Relaxed structures: P-6m2 WC(10-10) on P-62m CaAgP(10-10)

10 cells of WC(10-10) on 3 of CaAgP(10-10), with [1-213] along [0001]; the film is strained by +4.6% and +1.9% in the plane and −2.0% along its normal. The learned potential PET-MAD placed the film on the substrate, for up to three pairs of terminations. DFT then relaxed up to 6 Å on each side of the interface, with the rest of the substrate held and the rest of the film rigid, and the same atoms of each slab alone.

The interface (36 Ag, 50 C, 36 Ca, 36 P and 50 W atoms), relaxed in r2SCAN+rVV10:
208
Lattice="4.1728 0 0 0 21.012 0 0 0 48" pbc="T T F"
P 0.003 0.016 6.718
Ca 4.172 2.828 6.727
P 0.003 7.02 6.718
Ca 4.172 9.832 6.727
P 0.003 14.024 6.718
Ca 4.172 16.836 6.727
Ag 2.088 5.462 6.867
Ag 2.088 12.466 6.867
Ag 2.088 19.47 6.867
Ag 2.083 0.912 8.194
Ag 2.083 7.916 8.194
Ag 2.083 14.92 8.194
P 2.087 3.493 8.598
P 2.087 10.497 8.598
P 2.087 17.501 8.598
Ca 4.172 5.591 9.202
Ca 4.172 12.595 9.202
Ca 4.172 19.599 9.202
Ca 4.172 2.028 10.228
Ca 4.172 9.032 10.228
Ca 4.172 16.036 10.228
P 2.086 -0.001 10.739
P 2.086 7.003 10.739
P 2.086 14.007 10.739
Ag 2.086 4.381 11.208
Ag 2.086 11.385 11.208
Ag 2.086 18.389 11.208
Ag 2.086 1.744 12.731
P 0 3.502 12.731
Ca 0 6.391 12.731
Ag 2.086 8.747 12.731
P 0 10.506 12.731
Ca 0 13.395 12.731
Ag 2.086 15.751 12.731
P 0 17.51 12.731
Ca 0 20.399 12.731
Ag 2.086 4.381 14.254
Ag 2.086 11.385 14.254
Ag 2.086 18.389 14.254
P 2.086 0 14.753
P 2.086 7.004 14.753
P 2.086 14.008 14.753
Ca 0 2.057 15.233
Ca 0 9.061 15.233
Ca 0 16.065 15.233
Ca 0 5.559 16.294
Ca 0 12.563 16.294
Ca 0 19.567 16.294
P 2.086 3.502 16.775
P 2.086 10.506 16.775
P 2.086 17.51 16.775
Ag 2.086 0.879 17.274
Ag 2.086 7.883 17.274
Ag 2.086 14.887 17.274
P 0 0 18.797
Ca 0 2.889 18.797
Ag 2.086 5.245 18.797
P 0 7.004 18.797
Ca 0 9.893 18.797
Ag 2.086 12.249 18.797
P 0 14.008 18.797
Ca 0 16.897 18.797
Ag 2.086 19.253 18.797
Ag 2.086 0.879 20.319
Ag 2.086 7.883 20.319
Ag 2.086 14.887 20.319
P 2.086 3.502 20.819
P 2.086 10.506 20.819
P 2.086 17.51 20.819
Ca 0 5.559 21.299
Ca 0 12.563 21.299
Ca 0 19.567 21.299
Ca 0 2.057 22.36
Ca 0 9.061 22.36
Ca 0 16.065 22.36
P 2.086 0 22.84
P 2.086 7.004 22.84
P 2.086 14.008 22.84
Ag 2.086 4.381 23.339
Ag 2.086 11.385 23.339
Ag 2.086 18.389 23.339
Ag 2.072 1.76 24.846
Ca 4.157 6.404 24.836
Ca 0.013 20.384 24.828
P 4.12 3.503 24.88
Ag 2.065 8.819 24.902
Ca 0.004 13.407 24.869
Ag 2.106 15.782 24.853
P 0.043 17.505 24.854
P 4.161 10.513 24.982
Ag 1.966 4.387 26.331
Ag 2.076 11.469 26.413
Ag 2.183 18.433 26.354
P 2.093 6.984 26.713
P 2.082 20.97 26.734
P 2.098 14.05 26.828
Ca 4.131 1.972 27.352
Ca 0.056 16.162 27.368
Ca 4.084 9.047 27.598
Ca 3.947 5.277 28.523
Ca 4.157 12.82 28.615
Ca 0.16 19.55 28.563
P 1.894 3.239 29.028
Ag 1.821 7.347 29.016
Ag 2.231 0.612 29.062
Ag 2.071 15.008 29.088
P 2.304 17.591 29.055
P 2.13 10.739 29.434
C 1.121 3.469 30.712
C 1.122 11.766 30.703
C 3.138 18.093 30.655
C 3.096 9.746 30.753
C 3.178 13.895 30.802
C 1.101 20.277 30.798
C 3.175 1.295 30.913
C 3.192 5.563 30.86
C 1.047 7.628 30.916
C 1.066 15.932 30.909
W 1.094 18.118 31.437
W 1.067 1.312 31.536
W 3.164 3.452 31.476
W 1.077 5.554 31.544
W 3.137 7.605 31.538
W 1.039 9.699 31.53
W 3.177 11.829 31.53
W 1.124 13.928 31.535
W 3.179 15.98 31.525
W 3.148 20.272 31.506
C 0.046 17.084 33.137
C 2.12 19.162 33.134
C 0.045 0.267 33.179
C 2.123 2.377 33.164
C 0.045 4.461 33.158
C 2.131 6.578 33.203
C 0.019 8.672 33.187
C 2.118 10.766 33.171
C 0.051 12.863 33.172
C 2.138 14.965 33.194
W 2.129 0.263 33.985
W 0.037 2.371 33.983
W 2.131 4.462 33.983
W 0.038 6.566 33.998
W 2.115 8.67 33.994
W 0.035 10.768 33.984
W 2.133 12.866 33.991
W 0.048 14.972 33.988
W 2.128 17.079 33.969
W 0.046 19.17 33.967
C 3.17 1.313 35.647
C 1.084 3.415 35.647
C 3.17 5.516 35.647
C 1.084 7.617 35.647
C 3.17 9.718 35.647
C 1.084 11.819 35.647
C 3.17 13.921 35.647
C 1.084 16.022 35.647
C 3.17 18.123 35.647
C 1.084 20.224 35.647
W 1.082 1.316 36.463
W 3.168 3.417 36.463
W 1.082 5.518 36.463
W 3.168 7.62 36.463
W 1.082 9.721 36.463
W 3.168 11.822 36.463
W 1.082 13.923 36.463
W 3.168 16.024 36.463
W 1.082 18.126 36.463
W 3.168 20.227 36.463
C 0.035 0.263 38.111
C 2.122 2.365 38.111
C 0.035 4.466 38.111
C 2.122 6.567 38.111
C 0.035 8.668 38.111
C 2.122 10.769 38.111
C 0.035 12.871 38.111
C 2.122 14.972 38.111
C 0.035 17.073 38.111
C 2.122 19.174 38.111
W 2.123 0.267 38.948
W 0.037 2.368 38.948
W 2.123 4.469 38.948
W 0.037 6.571 38.948
W 2.123 8.672 38.948
W 0.037 10.773 38.948
W 2.123 12.874 38.948
W 0.037 14.975 38.948
W 2.123 17.077 38.948
W 0.037 19.178 38.948
C 3.165 1.318 40.649
C 1.079 3.419 40.649
C 3.165 5.52 40.649
C 1.079 7.621 40.649
C 3.165 9.722 40.649
C 1.079 11.824 40.649
C 3.165 13.925 40.649
C 1.079 16.026 40.649
C 3.165 18.127 40.649
C 1.079 20.228 40.649
W 1.08 1.318 41.308
W 3.167 3.42 41.308
W 1.08 5.521 41.308
W 3.167 7.622 41.308
W 1.08 9.723 41.308
W 3.167 11.824 41.308
W 1.08 13.926 41.308
W 3.167 16.027 41.308
W 1.08 18.128 41.308
W 3.167 20.229 41.308

The strained slab of P-6m2 WC(10-10) alone (50 C and 50 W atoms), relaxed in r2SCAN+rVV10:
100
Lattice="4.1728 0 0 0 21.012 0 0 0 24" pbc="T T F"
C 3.156 1.35 6.816
C 1.07 3.451 6.816
C 3.156 5.553 6.816
C 1.07 7.654 6.816
C 3.156 9.755 6.816
C 1.07 11.856 6.816
C 3.156 13.957 6.816
C 1.07 16.059 6.815
C 3.156 18.16 6.816
C 1.07 20.261 6.816
W 1.07 1.35 7.374
W 3.157 3.452 7.374
W 1.07 5.553 7.374
W 3.157 7.654 7.374
W 1.07 9.755 7.374
W 3.157 11.856 7.374
W 1.07 13.958 7.374
W 3.157 16.059 7.374
W 1.07 18.16 7.374
W 3.157 20.261 7.374
C 0.027 0.3 9.068
C 2.114 2.401 9.068
C 0.027 4.502 9.068
C 2.114 6.603 9.068
C 0.027 8.704 9.068
C 2.114 10.806 9.068
C 0.027 12.907 9.068
C 2.114 15.008 9.068
C 0.027 17.109 9.068
C 2.114 19.21 9.068
W 2.113 0.299 9.87
W 0.027 2.401 9.87
W 2.113 4.502 9.87
W 0.027 6.603 9.87
W 2.113 8.704 9.87
W 0.027 10.805 9.87
W 2.113 12.907 9.87
W 0.027 15.008 9.87
W 2.113 17.109 9.87
W 0.027 19.21 9.87
C 3.157 1.349 11.533
C 1.071 3.45 11.533
C 3.157 5.551 11.533
C 1.071 7.652 11.533
C 3.157 9.754 11.533
C 1.071 11.855 11.533
C 3.157 13.956 11.533
C 1.071 16.057 11.533
C 3.157 18.158 11.533
C 1.071 20.259 11.533
W 1.069 1.351 12.349
W 3.155 3.453 12.349
W 1.069 5.554 12.349
W 3.155 7.655 12.349
W 1.069 9.756 12.349
W 3.155 11.857 12.349
W 1.069 13.959 12.349
W 3.155 16.06 12.349
W 1.069 18.161 12.349
W 3.155 20.262 12.349
C 0.022 0.299 13.996
C 2.109 2.4 13.996
C 0.022 4.501 13.996
C 2.109 6.602 13.996
C 0.022 8.703 13.996
C 2.109 10.805 13.996
C 0.022 12.906 13.996
C 2.109 15.007 13.996
C 0.022 17.108 13.996
C 2.109 19.209 13.996
W 2.111 0.302 14.834
W 0.024 2.404 14.834
W 2.111 4.505 14.834
W 0.024 6.606 14.834
W 2.111 8.707 14.834
W 0.024 10.808 14.834
W 2.111 12.91 14.834
W 0.024 15.011 14.834
W 2.111 17.112 14.834
W 0.024 19.213 14.834
C 3.152 1.353 16.535
C 1.066 3.454 16.535
C 3.152 5.555 16.535
C 1.066 7.657 16.535
C 3.152 9.758 16.535
C 1.066 11.859 16.535
C 3.152 13.96 16.535
C 1.066 16.061 16.535
C 3.152 18.163 16.535
C 1.066 20.264 16.535
W 1.067 1.354 17.194
W 3.154 3.455 17.194
W 1.067 5.556 17.194
W 3.154 7.657 17.194
W 1.067 9.758 17.194
W 3.154 11.86 17.194
W 1.067 13.961 17.194
W 3.154 16.062 17.194
W 1.067 18.163 17.194
W 3.154 20.264 17.194

The interface (36 Ag, 50 C, 36 Ca, 36 P and 50 W atoms), relaxed in r2SCAN+rVV10:
208
Lattice="4.1728 0 0 0 21.012 0 0 0 48" pbc="T T F"
Ag 2.085 1.207 6.542
Ag 2.085 8.211 6.542
Ag 2.085 15.215 6.542
P 2.087 3.642 6.807
P 2.087 10.646 6.807
P 2.087 17.65 6.807
Ca 0.001 5.488 7.067
Ca 0.001 12.492 7.067
Ca 0.001 19.496 7.067
Ca 4.171 2.212 8.35
Ca 4.171 9.216 8.35
Ca 4.171 16.22 8.35
P 2.086 6.979 8.751
P 2.086 13.983 8.751
P 2.086 20.987 8.751
Ag 2.081 4.417 9.298
Ag 2.081 11.421 9.298
Ag 2.081 18.425 9.298
Ag 2.087 1.753 10.799
Ca 4.172 6.405 10.768
Ag 2.087 8.757 10.799
Ca 4.172 13.409 10.768
Ag 2.087 15.761 10.799
Ca 4.172 20.413 10.768
P 0.002 3.528 10.865
P 0.002 10.532 10.865
P 0.002 17.536 10.865
Ag 2.086 4.381 12.31
Ag 2.086 11.385 12.31
Ag 2.086 18.389 12.31
P 2.086 0 12.809
P 2.086 7.004 12.809
P 2.086 14.008 12.809
Ca 0 2.057 13.289
Ca 0 9.061 13.289
Ca 0 16.065 13.289
Ca 0 5.559 14.35
Ca 0 12.563 14.35
Ca 0 19.567 14.35
P 2.086 3.502 14.831
P 2.086 10.506 14.831
P 2.086 17.51 14.831
Ag 2.086 0.879 15.33
Ag 2.086 7.883 15.33
Ag 2.086 14.887 15.33
P 0 0 16.853
Ca 0 2.889 16.853
Ag 2.086 5.245 16.853
P 0 7.004 16.853
Ca 0 9.893 16.853
Ag 2.086 12.249 16.853
P 0 14.008 16.853
Ca 0 16.897 16.853
Ag 2.086 19.253 16.853
Ag 2.086 0.879 18.376
Ag 2.086 7.883 18.376
Ag 2.086 14.887 18.376
P 2.086 3.502 18.875
P 2.086 10.506 18.875
P 2.086 17.51 18.875
Ca 0 5.559 19.355
Ca 0 12.563 19.355
Ca 0 19.567 19.355
Ca 0 2.057 20.416
Ca 0 9.061 20.416
Ca 0 16.065 20.416
P 2.086 0 20.896
P 2.086 7.004 20.896
P 2.086 14.008 20.896
Ag 2.086 4.381 21.395
Ag 2.086 11.385 21.395
Ag 2.086 18.389 21.395
Ag 2.086 1.744 22.918
P 0 3.502 22.918
Ca 0 6.391 22.918
Ag 2.086 8.747 22.918
P 0 10.506 22.918
Ca 0 13.395 22.918
Ag 2.086 15.751 22.918
P 0 17.51 22.918
Ca 0 20.399 22.918
Ag 2.046 11.411 24.412
Ag 2.106 4.409 24.469
Ag 2.089 18.42 24.466
P 2.101 6.994 24.945
P 2.036 14.037 24.925
P 2.101 21.001 24.982
Ca 0.029 2.065 25.395
Ca 4.13 9.084 25.36
Ca 4.158 16.09 25.38
Ca 4.052 12.565 26.498
Ca 0.054 5.61 26.63
Ca 0.025 19.576 26.605
P 1.976 10.521 26.874
P 2.159 3.447 26.963
P 2.088 17.506 26.99
Ag 2.003 7.927 27.372
Ag 2.122 14.812 27.413
Ag 2.098 0.75 27.518
Ca 3.956 9.845 28.832
Ca 0.101 2.745 28.873
Ag 1.689 12.176 28.912
Ca 0.065 16.653 28.894
Ag 2.225 5.033 28.97
Ag 2.266 19.048 29.032
P 3.694 13.758 29.122
P 0.597 6.998 29.179
P 4.143 0.014 29.551
C 3.216 1.081 30.867
C 1.016 7.397 30.929
C 3.193 13.758 30.919
C 0.992 20.09 30.878
C 1.038 3.2 31.046
C 3.104 5.263 31.049
C 1.06 11.588 31.007
C 1.08 15.859 31.038
C 3.15 17.937 30.953
C 3.147 9.498 31.069
W 1.088 1.16 31.689
W 3.153 3.255 31.705
W 1.052 5.297 31.698
W 3.137 7.428 31.68
W 1.056 9.528 31.728
W 3.12 11.591 31.689
W 1.057 13.735 31.66
W 3.105 15.843 31.714
W 1.025 17.911 31.685
W 3.106 20.011 31.685
C 0.011 0.067 33.337
C 2.086 6.37 33.337
C 0.013 12.677 33.327
C 2.098 14.762 33.337
C 2.082 18.983 33.342
C 2.104 2.153 33.355
C 0.007 4.267 33.364
C 0.006 8.457 33.35
C 2.105 10.577 33.36
C 0.009 16.885 33.353
W 2.099 0.065 34.155
W 0.016 2.161 34.166
W 2.098 4.268 34.168
W 0.007 6.371 34.164
W 2.1 8.462 34.165
W 0.012 10.57 34.171
W 2.095 12.671 34.154
W 0.011 14.764 34.158
W 2.092 16.875 34.164
W 0.003 18.979 34.158
C 3.139 1.114 35.825
C 1.053 3.215 35.825
C 3.139 5.316 35.825
C 1.053 7.417 35.825
C 3.139 9.519 35.825
C 1.053 11.62 35.825
C 3.139 13.721 35.825
C 1.053 15.822 35.825
C 3.139 17.923 35.825
C 1.053 20.024 35.825
W 1.051 1.116 36.642
W 3.137 3.218 36.642
W 1.051 5.319 36.642
W 3.137 7.42 36.642
W 1.051 9.521 36.642
W 3.137 11.622 36.642
W 1.051 13.724 36.642
W 3.137 15.825 36.642
W 1.051 17.926 36.642
W 3.137 20.027 36.642
C 0.004 0.064 38.289
C 2.091 2.165 38.289
C 0.004 4.266 38.289
C 2.091 6.367 38.289
C 0.004 8.469 38.289
C 2.091 10.57 38.289
C 0.004 12.671 38.289
C 2.091 14.772 38.289
C 0.004 16.873 38.289
C 2.091 18.974 38.289
W 2.092 0.067 39.127
W 0.006 2.168 39.127
W 2.092 4.27 39.127
W 0.006 6.371 39.127
W 2.092 8.472 39.127
W 0.006 10.573 39.127
W 2.092 12.675 39.127
W 0.006 14.776 39.127
W 2.092 16.877 39.127
W 0.006 18.978 39.127
C 3.134 1.118 40.827
C 1.048 3.219 40.827
C 3.134 5.32 40.827
C 1.048 7.421 40.827
C 3.134 9.523 40.827
C 1.048 11.624 40.827
C 3.134 13.725 40.827
C 1.048 15.826 40.827
C 3.134 17.927 40.827
C 1.048 20.029 40.827
W 1.049 1.119 41.486
W 3.135 3.22 41.486
W 1.049 5.321 41.486
W 3.135 7.422 41.486
W 1.049 9.524 41.486
W 3.135 11.625 41.486
W 1.049 13.726 41.486
W 3.135 15.827 41.486
W 1.049 17.928 41.486
W 3.135 20.029 41.486

The interface (36 Ag, 50 C, 36 Ca, 36 P and 50 W atoms), relaxed in r2SCAN+rVV10:
208
Lattice="4.1728 0 0 0 21.012 0 0 0 50.4" pbc="T T F"
Ca 4.171 1.841 7.621
Ca 4.171 8.845 7.621
Ca 4.171 15.849 7.621
P 2.083 0.095 8.074
P 2.083 7.099 8.074
P 2.083 14.103 8.074
Ag 2.081 4.626 8.708
Ag 2.081 11.63 8.708
Ag 2.081 18.634 8.708
P 0 3.505 9.999
Ca 4.17 6.436 10.029
P 0 10.509 9.999
Ca 4.17 13.44 10.029
P 0 17.513 9.999
Ca 4.17 20.444 10.029
Ag 2.085 1.779 10.096
Ag 2.085 8.783 10.096
Ag 2.085 15.787 10.096
Ag 2.085 4.391 11.612
Ag 2.085 11.395 11.612
Ag 2.085 18.399 11.612
P 2.085 0.011 12.115
P 2.085 7.015 12.115
P 2.085 14.019 12.115
Ca 0 2.057 12.562
Ca 0 9.061 12.562
Ca 0 16.065 12.562
Ca 0 5.559 13.623
Ca 0 12.563 13.623
Ca 0 19.567 13.623
P 2.086 3.502 14.104
P 2.086 10.506 14.104
P 2.086 17.51 14.104
Ag 2.086 0.879 14.602
Ag 2.086 7.883 14.602
Ag 2.086 14.887 14.602
P 0 0 16.125
Ca 0 2.889 16.125
Ag 2.086 5.245 16.125
P 0 7.004 16.125
Ca 0 9.893 16.125
Ag 2.086 12.249 16.125
P 0 14.008 16.125
Ca 0 16.897 16.125
Ag 2.086 19.253 16.125
Ag 2.086 0.879 17.648
Ag 2.086 7.883 17.648
Ag 2.086 14.887 17.648
P 2.086 3.502 18.147
P 2.086 10.506 18.147
P 2.086 17.51 18.147
Ca 0 5.559 18.628
Ca 0 12.563 18.628
Ca 0 19.567 18.628
Ca 0 2.057 19.689
Ca 0 9.061 19.689
Ca 0 16.065 19.689
P 2.086 0 20.169
P 2.086 7.004 20.169
P 2.086 14.008 20.169
Ag 2.086 4.381 20.668
Ag 2.086 11.385 20.668
Ag 2.086 18.389 20.668
Ag 2.086 1.744 22.191
P 0 3.502 22.191
Ca 0 6.391 22.191
Ag 2.086 8.747 22.191
P 0 10.506 22.191
Ca 0 13.395 22.191
Ag 2.086 15.751 22.191
P 0 17.51 22.191
Ca 0 20.399 22.191
Ag 2.086 4.381 23.714
Ag 2.086 11.385 23.714
Ag 2.086 18.389 23.714
P 2.086 0 24.213
P 2.086 7.004 24.213
P 2.086 14.008 24.213
Ca 0 2.057 24.693
Ca 0 9.061 24.693
Ca 0 16.065 24.693
Ca 4.143 5.531 25.698
Ca 0.023 12.554 25.723
Ca 0.009 19.545 25.714
P 2.062 3.488 26.269
P 2.103 10.495 26.297
P 2.101 17.517 26.298
Ag 2.076 0.906 26.68
Ag 2.071 7.91 26.692
Ag 2.118 14.971 26.708
P 4.157 0.097 28.046
Ag 2.145 12.421 28.018
Ag 1.95 5.323 28.08
P 4.148 7.045 28.072
P 0.069 14.13 28.131
Ag 2.136 19.367 28.15
Ca 4.118 2.809 28.322
Ca 0.011 9.799 28.369
Ca 0.039 16.886 28.403
Ag 1.617 7.816 30.114
Ag 2.295 1.017 30.239
Ca 3.861 5.495 30.326
Ca 0.137 12.573 30.358
Ag 2.129 15.158 30.39
Ca 0.085 19.725 30.354
P 1.782 3.494 30.496
P 2.283 10.268 30.535
P 2.19 17.783 30.518
C 0.969 3.636 32.188
C 2.959 9.945 32.242
C 2.983 18.24 32.167
C 0.932 7.752 32.317
C 3.003 14.049 32.301
C 3.013 1.429 32.381
C 0.913 16.121 32.438
C 0.955 20.42 32.409
C 3.027 5.719 32.474
C 0.907 12.015 32.508
W 0.907 1.457 33.009
W 3.01 3.608 32.981
W 3 7.769 33.003
W 0.918 9.917 32.977
W 3.022 16.133 33.019
W 0.946 18.256 32.977
W 2.987 20.431 33.041
W 0.961 5.729 33.087
W 2.984 12.007 33.095
W 0.936 14.079 33.063
C 4.068 0.438 34.698
C 1.972 2.536 34.661
C 4.067 4.621 34.68
C 1.982 6.753 34.713
C 4.048 8.847 34.651
C 1.952 10.92 34.71
C 4.038 13.039 34.73
C 1.984 15.141 34.71
C 4.06 17.244 34.662
C 1.97 19.322 34.672
W 1.975 0.429 35.501
W 4.063 2.532 35.49
W 1.985 4.625 35.502
W 4.06 6.744 35.51
W 1.966 8.842 35.493
W 4.052 10.93 35.51
W 1.965 13.04 35.529
W 4.055 15.14 35.512
W 1.972 17.242 35.491
W 4.061 19.333 35.492
C 3.016 1.48 37.166
C 0.929 3.581 37.166
C 3.016 5.682 37.166
C 0.929 7.783 37.166
C 3.016 9.885 37.166
C 0.929 11.986 37.166
C 3.016 14.087 37.166
C 0.929 16.188 37.166
C 3.016 18.289 37.166
C 0.929 20.391 37.166
W 0.927 1.482 37.983
W 3.014 3.584 37.983
W 0.927 5.685 37.983
W 3.014 7.786 37.983
W 0.927 9.887 37.983
W 3.014 11.988 37.983
W 0.927 14.09 37.983
W 3.014 16.191 37.983
W 0.927 18.292 37.983
W 3.014 20.393 37.983
C 4.054 0.43 39.63
C 1.967 2.531 39.63
C 4.054 4.632 39.63
C 1.967 6.733 39.63
C 4.054 8.835 39.63
C 1.967 10.936 39.63
C 4.054 13.037 39.63
C 1.967 15.138 39.63
C 4.054 17.239 39.63
C 1.967 19.34 39.63
W 1.969 0.433 40.468
W 4.055 2.535 40.468
W 1.969 4.636 40.468
W 4.055 6.737 40.468
W 1.969 8.838 40.468
W 4.055 10.939 40.468
W 1.969 13.041 40.468
W 4.055 15.142 40.468
W 1.969 17.243 40.468
W 4.055 19.344 40.468
C 3.011 1.484 42.168
C 0.924 3.585 42.168
C 3.011 5.686 42.168
C 0.924 7.788 42.168
C 3.011 9.889 42.168
C 0.924 11.99 42.168
C 3.011 14.091 42.168
C 0.924 16.192 42.168
C 3.011 18.294 42.168
C 0.924 20.395 42.168
W 0.925 1.485 42.827
W 3.012 3.586 42.827
W 0.925 5.687 42.827
W 3.012 7.788 42.827
W 0.925 9.889 42.827
W 3.012 11.991 42.827
W 0.925 14.092 42.827
W 3.012 16.193 42.827
W 0.925 18.294 42.827
W 3.012 20.395 42.827
